Relaxed structures from a DFT study of an adlayer of atomic I on Al-terminated Al3Ta(110)

They can include metastable forms and reference structures, such as a clean host or a free molecule. Learned potentials proposed many of the starting structures, and made any amorphous part.

A slab (Al66I12Ta18), relaxed in rev-vdW-DF2 with the first 48 atoms held:
96
Lattice="10.8783 0 0 -2.7196 12.8247 0 0 0 25" pbc="T T F"
Al 1.36 2.138 6
Al 4.079 2.138 6
Al 6.799 2.138 6
Al 9.518 2.138 6
Al -1.36 6.412 6
Al 1.36 6.412 6
Al 4.079 6.412 6
Al 6.799 6.412 6
Al -1.36 10.687 6
Al 1.36 10.687 6
Al 4.079 10.687 6
Al 6.799 10.687 6
Al 0 0 7.36
Ta 2.72 0 7.36
Al 5.439 0 7.36
Ta 8.159 0 7.36
Ta 0 4.275 7.36
Al 2.72 4.275 7.36
Ta 5.439 4.275 7.36
Al 8.159 4.275 7.36
Al 0 8.55 7.36
Ta 2.72 8.55 7.36
Al 5.439 8.55 7.36
Ta 8.159 8.55 7.36
Al 1.36 2.138 8.72
Al 4.079 2.138 8.72
Al 6.799 2.138 8.72
Al 9.518 2.138 8.72
Al -1.36 6.412 8.72
Al 1.36 6.412 8.72
Al 4.079 6.412 8.72
Al 6.799 6.412 8.72
Al -1.36 10.687 8.72
Al 1.36 10.687 8.72
Al 4.079 10.687 8.72
Al 6.799 10.687 8.72
Ta 0 0 10.079
Al 2.72 0 10.079
Ta 5.439 0 10.079
Al 8.159 0 10.079
Al 0 4.275 10.079
Ta 2.72 4.275 10.079
Al 5.439 4.275 10.079
Ta 8.159 4.275 10.079
Ta 0 8.55 10.079
Al 2.72 8.55 10.079
Ta 5.439 8.55 10.079
Al 8.159 8.55 10.079
Al 1.375 2.134 11.416
Al 4.09 2.135 11.421
Al 1.339 6.427 11.405
Al 4.066 6.394 11.431
Al 6.784 6.396 11.378
Al 9.51 6.393 11.428
Al -1.368 10.686 11.447
Al 1.347 10.691 11.37
Al 4.076 10.686 11.445
Al 6.802 10.715 11.389
Al 6.812 2.133 11.489
Al 9.539 2.116 11.459
Ta 0.01 4.275 12.701
Ta 2.713 0.002 12.841
Ta 5.45 4.246 12.834
Ta 2.668 8.53 12.809
Ta 8.186 0.025 12.887
Al 8.196 4.224 12.854
Al 2.748 4.258 12.945
Al -0.078 8.478 12.921
Al 5.334 8.507 12.918
Ta 8.124 8.503 12.858
Al 2.746 12.798 12.919
Al 0.03 0.054 13.017
Al 6.772 6.386 13.946
Al 6.719 10.526 13.943
Al 1.334 10.616 13.922
Al 1.353 6.241 14.021
Al 1.324 2.227 14.129
Al 4.076 2.166 14.118
Al 4.033 6.367 14.24
Al 9.563 2.326 14.26
Al -1.306 6.27 14.264
Al -1.429 10.594 14.268
Al 4.033 10.616 14.256
Al 6.775 1.924 14.364
I 6.705 4.433 15.729
I 1.41 8.36 15.651
I 6.672 12.339 15.739
I 0.887 12.447 15.728
I 6.912 8.29 15.793
I 2.662 2.879 16.386
I 9.886 2.639 16.886
I -1.151 6.298 16.92
I 3.914 6.325 16.903
I 3.923 10.413 16.907
I 6.355 1.378 17.014
I -1.48 10.377 17.006
